Relaxed surfaces of NbMo4 (R-3m)

Miller indices refer to the conventional cell with roughly a = 4.5 Å, c = 13.8 Å. A slab's termination, or an adsorbate's site, needn't be the most stable one. Unless it was free, the lattice is the bulk crystal's, which may come from another functional.

A (01-15) slab (24 Mo and 6 Nb atoms), relaxed in r2SCAN:
30
Lattice="4.4918 0 0 2.2459 7.9435 0 0 0 26.0549" pbc="T T F"
Nb 4.492 3.189 7.393
Mo 4.492 0.027 7.543
Mo 2.246 1.576 7.506
Mo 2.246 4.822 7.522
Mo 4.492 6.341 7.514
Mo 2.246 3.181 9.606
Mo 2.246 6.357 9.642
Nb 2.246 0.018 9.664
Mo 4.492 1.618 9.666
Mo 4.492 4.79 9.654
Mo 4.492 0.004 11.895
Mo 2.246 1.617 11.929
Mo 4.492 3.184 11.886
Nb 2.246 4.778 11.903
Mo 4.492 6.381 11.917
Mo 2.246 0.005 14.137
Mo 4.492 4.769 14.126
Nb 4.492 1.608 14.152
Mo 2.246 3.202 14.168
Mo 2.246 6.382 14.16
Mo 4.492 0.029 16.413
Mo 2.246 1.596 16.401
Mo 4.492 3.205 16.449
Mo 2.246 4.768 16.389
Nb 4.492 6.368 16.391
Mo 2.246 0.045 18.541
Mo 4.492 1.564 18.532
Mo 4.492 4.81 18.549
Mo 2.246 6.359 18.512
Nb 2.246 3.198 18.662

A (11-20) slab (24 Mo and 6 Nb atoms), relaxed in r2SCAN:
30
Lattice="5.2717 0 0 1.4443 6.7735 0 0 0 26.0096" pbc="T T F"
Nb 0 0 7.367
Mo 2.429 1.359 7.509
Mo 4.815 2.728 7.495
Mo 1.901 4.045 7.495
Mo 4.287 5.415 7.509
Mo 3.83 0.668 9.624
Mo 0.938 2.006 9.618
Nb 3.358 3.387 9.642
Mo 5.778 4.768 9.618
Mo 2.886 6.106 9.624
Nb 0 0 11.886
Mo 2.416 1.362 11.884
Mo 4.811 2.719 11.881
Mo 1.905 4.055 11.881
Mo 4.3 5.411 11.884
Mo 3.818 0.668 14.129
Mo 0.942 2.024 14.126
Nb 3.358 3.387 14.123
Mo 5.774 4.749 14.126
Mo 2.898 6.106 14.129
Nb 0 0 16.367
Mo 2.42 1.381 16.392
Mo 4.799 2.719 16.386
Mo 1.917 4.054 16.386
Mo 4.296 5.393 16.392
Mo 3.815 0.659 18.514
Mo 0.929 2.028 18.501
Mo 5.787 4.745 18.501
Mo 2.901 6.115 18.514
Nb 3.358 3.387 18.643

A (0001) slab (12 Mo and 3 Nb atoms), relaxed in r2SCAN:
15
Lattice="4.4918 0 0 -2.2459 3.89 0 0 0 27.586" pbc="T T F"
Mo 0 0 7.67
Mo 2.246 1.297 8.349
Nb 0 2.593 9.101
Mo 0 0 10.138
Mo 2.246 1.297 10.999
Mo 0 2.593 11.991
Mo 0 0 12.869
Nb 2.246 1.297 13.793
Mo 0 2.593 14.717
Mo 0 0 15.595
Mo 2.246 1.297 16.587
Mo 0 2.593 17.448
Nb 0 0 18.485
Mo 2.246 1.297 19.237
Mo 0 2.593 19.916

A (10-11) slab (16 Mo and 4 Nb atoms), relaxed in r2SCAN with the first 8 atoms held:
20
Lattice="4.4918 0 0 -2.2459 4.7693 0 0 0 28.9992" pbc="T T F"
Mo 0 3.155 11.888
Mo 0 0.51 12.636
Mo 2.246 2.662 13.375
Mo 2.246 0.018 14.122
Nb 0 2.115 14.877
Mo 2.246 4.213 15.632
Mo 2.246 1.568 16.379
Mo 0 3.72 17.118
Nb 2.246 4.707 7.495
Mo 2.246 2.206 8.27
Mo 0 4.258 8.881
Mo 0 1.599 9.559
Mo 2.246 3.709 10.382
Nb 2.246 1.041 11.133
Mo 0 1.091 17.87
Nb 2.246 3.196 18.602
Mo 2.246 0.498 19.448
Mo 0 2.599 20.142
Mo 2.246 4.656 20.776
Mo 2.246 2.172 21.401

A (01-12) slab (20 Mo and 5 Nb atoms), relaxed in r2SCAN with the first 11 atoms held:
25
Lattice="4.4918 0 0 0 5.2717 0 0 0 31.0171" pbc="T T F"
Mo 2.246 5.264 12.115
Mo 0 3.861 12.812
Mo 2.246 2.385 13.467
Mo 0 0.982 14.164
Nb 2.246 4.802 14.833
Mo 0 3.35 15.502
Mo 2.246 1.948 16.198
Mo 0 0.471 16.854
Mo 2.246 4.34 17.55
Nb 0 2.889 18.219
Mo 2.246 1.437 18.888
Mo 0 4.823 7.656
Nb 2.246 3.353 8.101
Mo 0 1.877 8.791
Mo 2.246 0.514 9.383
Mo 0 4.298 10.048
Mo 2.246 2.913 10.738
Nb 0 1.443 11.437
Mo 0 0.04 19.601
Mo 2.246 3.818 20.271
Mo 0 2.43 20.946
Nb 2.246 0.961 21.688
Mo 0 4.833 22.249
Mo 2.246 3.381 22.819
Mo 0 1.999 23.36

A (10-10) slab (32 Mo and 8 Nb atoms), relaxed in r2SCAN:
40
Lattice="4.4918 0 0 0 13.769 0 0 0 23.8567" pbc="T T F"
Nb 0 0.064 7.482
Mo 0 2.811 7.615
Mo 0 5.643 7.579
Mo 0 8.256 7.588
Mo 0 11.048 7.62
Nb 2.246 4.622 8.642
Mo 2.246 1.823 8.69
Mo 2.246 7.393 8.69
Mo 2.246 10.142 8.682
Mo 2.246 12.871 8.683
Mo 0 0.885 9.97
Mo 0 3.626 9.971
Mo 0 6.365 9.979
Nb 0 9.142 9.988
Mo 0 11.932 9.964
Mo 2.246 10.989 11.246
Mo 2.246 2.767 11.253
Mo 2.246 5.51 11.251
Mo 2.246 8.232 11.267
Nb 2.246 13.767 11.26
Mo 0 1.823 12.604
Nb 0 4.592 12.597
Mo 0 7.369 12.61
Mo 0 10.127 12.59
Mo 0 12.849 12.606
Mo 2.246 0.963 13.886
Mo 2.246 3.705 13.886
Mo 2.246 6.427 13.892
Nb 2.246 9.217 13.869
Mo 2.246 11.993 13.877
Mo 0 2.767 15.166
Mo 0 5.487 15.174
Mo 0 8.217 15.175
Mo 0 10.965 15.167
Nb 0 13.736 15.214
Mo 2.246 1.779 16.242
Mo 2.246 7.311 16.237
Mo 2.246 10.102 16.269
Mo 2.246 12.715 16.278
Nb 2.246 4.525 16.374

A (12-35) slab (32 Mo and 8 Nb atoms), relaxed in r2SCAN:
40
Lattice="5.2717 0 0 1.9137 11.7292 0 0 0 23.8803" pbc="T T F"
Nb 3.346 5.394 7.501
Mo 0.442 0.742 7.631
Mo 1.898 3.101 7.594
Mo 4.821 7.743 7.608
Mo 6.153 10.147 7.607
Nb 3.329 9.755 8.645
Mo 2.876 0.378 8.702
Mo 4.292 2.71 8.693
Mo 5.788 5.047 8.713
Mo 1.88 7.4 8.69
Mo 0.014 0.024 9.987
Nb 1.472 2.374 10.005
Mo 2.929 4.726 9.996
Mo 4.313 7.069 9.962
Mo 5.779 9.415 9.989
Mo 3.87 1.952 11.279
Mo 5.263 4.31 11.267
Nb 1.446 6.658 11.269
Mo 2.899 9 11.263
Mo 4.308 11.333 11.252
Mo 0.984 1.552 12.614
Mo 2.377 3.91 12.601
Mo 3.853 6.258 12.629
Mo 5.262 8.591 12.617
Nb 6.714 10.933 12.611
Mo 3.318 1.136 13.884
Nb 4.775 3.487 13.876
Mo 0.961 5.838 13.893
Mo 2.382 8.175 13.892
Mo 3.848 10.521 13.918
Mo 0.458 0.814 15.168
Mo 1.955 3.151 15.187
Mo 3.37 5.483 15.178
Nb 4.831 7.836 15.235
Mo 6.28 10.191 15.191
Mo 5.805 5.12 16.25
Mo 4.348 2.76 16.287
Mo 2.007 7.444 16.274
Mo 3.339 9.848 16.272
Nb 2.901 0.468 16.379

A (1 0 -1 10) slab (32 Mo and 8 Nb atoms), relaxed in r2SCAN:
40
Lattice="4.4918 0 0 0 13.7551 0 0 0 23.9084" pbc="T T F"
Nb 0 6.347 7.529
Mo 0 0.914 7.609
Mo 0 3.571 7.633
Mo 0 9.09 7.579
Mo 0 11.894 7.653
Mo 2.246 1.811 8.73
Mo 2.246 4.549 8.693
Mo 2.246 7.284 8.729
Nb 2.246 10.053 8.659
Mo 2.246 12.838 8.706
Nb 0 0.047 10.025
Mo 0 2.804 10.01
Mo 0 5.526 10.012
Mo 0 8.281 9.955
Mo 0 11.03 10.005
Mo 2.246 0.924 11.323
Nb 2.246 3.671 11.298
Mo 2.246 6.426 11.251
Mo 2.246 9.174 11.271
Mo 2.246 11.933 11.256
Mo 0 1.828 12.638
Nb 0 7.33 12.61
Mo 0 10.077 12.585
Mo 0 4.575 12.657
Mo 0 12.824 12.653
Mo 2.246 5.475 13.897
Mo 2.246 8.197 13.898
Nb 2.246 10.955 13.883
Mo 2.246 13.726 13.904
Mo 2.246 2.72 13.953
Nb 0 0.948 15.25
Mo 0 3.717 15.18
Mo 0 6.452 15.215
Mo 0 9.19 15.179
Mo 0 11.918 15.203
Mo 2.246 1.912 16.33
Mo 2.246 7.431 16.276
Mo 2.246 10.087 16.299
Mo 2.246 12.862 16.255
Nb 2.246 4.654 16.379

A (01-18) slab (28 Mo and 7 Nb atoms), relaxed in r2SCAN:
35
Lattice="4.4918 0 0 0 11.3434 0 0 0 25.4416" pbc="T T F"
Mo 0 1.265 7.639
Mo 2.246 2.726 7.815
Nb 0 4.303 8.013
Mo 2.246 5.847 8.451
Mo 0 7.351 8.738
Mo 2.246 8.898 9.066
Mo 0 10.442 9.274
Nb 2.246 0.639 9.477
Mo 0 2.249 9.892
Mo 2.246 3.782 10.158
Mo 0 5.366 10.536
Mo 2.246 6.892 10.824
Nb 0 8.458 11.16
Mo 2.246 10.005 11.473
Mo 0 0.209 11.733
Mo 2.246 1.781 12.082
Mo 0 3.331 12.393
Nb 2.246 4.9 12.721
Mo 0 6.469 13.049
Mo 2.246 8.018 13.36
Mo 0 9.591 13.709
Mo 2.246 11.138 13.969
Nb 0 1.342 14.282
Mo 2.246 2.907 14.618
Mo 0 4.434 14.906
Mo 2.246 6.017 15.284
Mo 0 7.55 15.549
Nb 2.246 9.161 15.964
Mo 0 10.701 16.168
Mo 2.246 0.902 16.375
Mo 0 2.448 16.703
Mo 2.246 3.952 16.99
Nb 0 5.497 17.428
Mo 2.246 7.074 17.627
Mo 0 8.535 17.802

A (10-17) slab (24 Mo and 6 Nb atoms), relaxed in r2SCAN with the first 12 atoms held:
30
Lattice="4.4918 0 0 -2.2459 10.1711 0 0 0 24.9258" pbc="T T F"
Mo 0 7.952 10.514
Mo 2.246 0.492 10.901
Nb 2.246 3.228 11.237
Mo 2.246 5.964 11.573
Mo 2.246 8.675 11.959
Mo 0 1.253 12.27
Mo 0 3.963 12.656
Nb 0 6.7 12.992
Mo 0 9.436 13.328
Mo 2.246 1.975 13.714
Mo 2.246 4.724 14.025
Mo 2.246 7.435 14.411
Mo -0.001 3.765 7.632
Nb 0 6.321 7.809
Mo 0 9.102 8.262
Mo 2.246 1.627 8.599
Mo 2.246 4.446 8.786
Mo 2.246 7.114 9.151
Nb 2.246 9.875 9.465
Mo -0.001 2.483 9.791
Mo 0 5.232 10.234
Nb 2.246 10.162 14.713
Mo 0 2.761 15.109
Mo 0 5.51 15.457
Mo 0.001 8.278 15.803
Mo 2.246 0.791 16.143
Nb 2.246 3.569 16.472
Mo 2.247 6.315 16.639
Mo 2.246 9.059 17.037
Mo 0.002 1.444 17.304

A (02-21) slab (24 Mo and 6 Nb atoms), relaxed in r2SCAN:
30
Lattice="4.4918 0 0 -2.2459 9.2704 0 0 0 25.9549" pbc="T T F"
Mo -0.001 8.201 7.68
Mo 2.245 1.576 7.977
Nb 2.246 4.415 8.225
Mo 2.245 7.17 8.674
Mo -0.001 0.598 8.945
Mo 0 3.281 9.309
Mo 0 5.94 9.629
Nb 0 8.714 10.126
Mo 2.245 2.198 10.431
Mo 2.246 4.904 10.797
Mo 2.246 7.601 11.245
Mo 0 1.067 11.622
Nb 0 3.816 11.989
Mo 0 6.554 12.403
Mo 2.246 0.017 12.795
Mo 2.246 2.714 13.16
Mo 2.246 5.447 13.552
Nb 2.246 8.186 13.966
Mo 0 1.664 14.333
Mo 0 4.4 14.71
Mo 0 7.097 15.158
Mo 2.247 0.533 15.523
Nb 2.246 3.287 15.829
Mo 2.246 6.061 16.326
Mo 2.246 8.721 16.646
Mo 0.001 2.133 17.01
Mo 0.001 4.832 17.281
Nb 0 7.587 17.73
Mo 2.246 1.155 17.978
Mo 2.247 3.8 18.275

A (11-23) slab (24 Mo and 6 Nb atoms), relaxed in r2SCAN:
30
Lattice="5.2717 0 0 1.9137 7.541 0 0 0 26.4607" pbc="T T F"
Mo 4.322 6.926 7.632
Mo 3.812 1.617 7.973
Nb 5.307 3.995 8.211
Mo 6.646 6.301 8.646
Mo 0.916 1.074 8.984
Mo 2.428 3.384 9.377
Mo 3.814 5.725 9.759
Nb 3.373 0.508 10.226
Mo 4.83 2.827 10.594
Mo 6.212 5.119 10.988
Mo 2.421 7.43 11.441
Mo 1.903 2.204 11.815
Nb 3.36 4.497 12.22
Mo 4.811 6.806 12.638
Mo 4.304 1.589 13.023
Mo 5.77 3.881 13.438
Mo 1.905 6.205 13.823
Nb 1.443 0.973 14.241
Mo 2.9 3.266 14.646
Mo 4.295 5.582 15.02
Mo 3.862 0.351 15.473
Mo 5.244 2.644 15.867
Nb 1.43 4.962 16.234
Mo 2.902 7.286 16.702
Mo 2.374 2.086 17.084
Mo 3.887 4.396 17.477
Mo 5.342 6.71 17.814
Nb 4.766 1.475 18.25
Mo 0.99 3.854 18.488
Mo 2.394 6.085 18.829

A (11-26) slab (28 Mo and 7 Nb atoms), relaxed in r2SCAN with the first 13 atoms held:
35
Lattice="6.9258 0 0 -2.9132 7.214 0 0 0 25.6987" pbc="T T F"
Mo 2.55 5.225 10.898
Mo 0.359 2.942 11.215
Nb 5.112 0.666 11.551
Mo 0.026 5.604 11.888
Mo 4.76 3.321 12.205
Mo 2.55 1.03 12.503
Mo 4.371 5.961 12.82
Nb 2.199 3.685 13.157
Mo 0.026 1.409 13.493
Mo 1.847 6.34 13.81
Mo -0.363 4.049 14.108
Mo 4.371 1.765 14.425
Nb -0.715 6.704 14.762
Mo 3.634 1.507 7.644
Mo -1.634 6.492 7.859
Mo 3.263 4.049 8.179
Nb 1.08 1.786 8.292
Mo 2.984 6.747 8.707
Mo 0.85 4.478 9.053
Mo 5.427 2.158 9.289
Mo 0.339 7.15 9.582
Nb -1.795 4.849 9.908
Mo 2.93 2.58 10.306
Mo 0.75 0.315 10.622
Mo 4.041 4.426 15.088
Mo 1.824 2.15 15.373
Mo 3.638 7.078 15.724
Mo 1.454 4.785 16.055
Nb -0.707 2.505 16.457
Mo 3.972 0.303 16.645
Mo -1.124 5.196 16.984
Mo 3.588 2.919 17.258
Mo 1.499 0.627 17.478
Nb 3.34 5.548 17.828
Mo 1.29 3.161 18.086
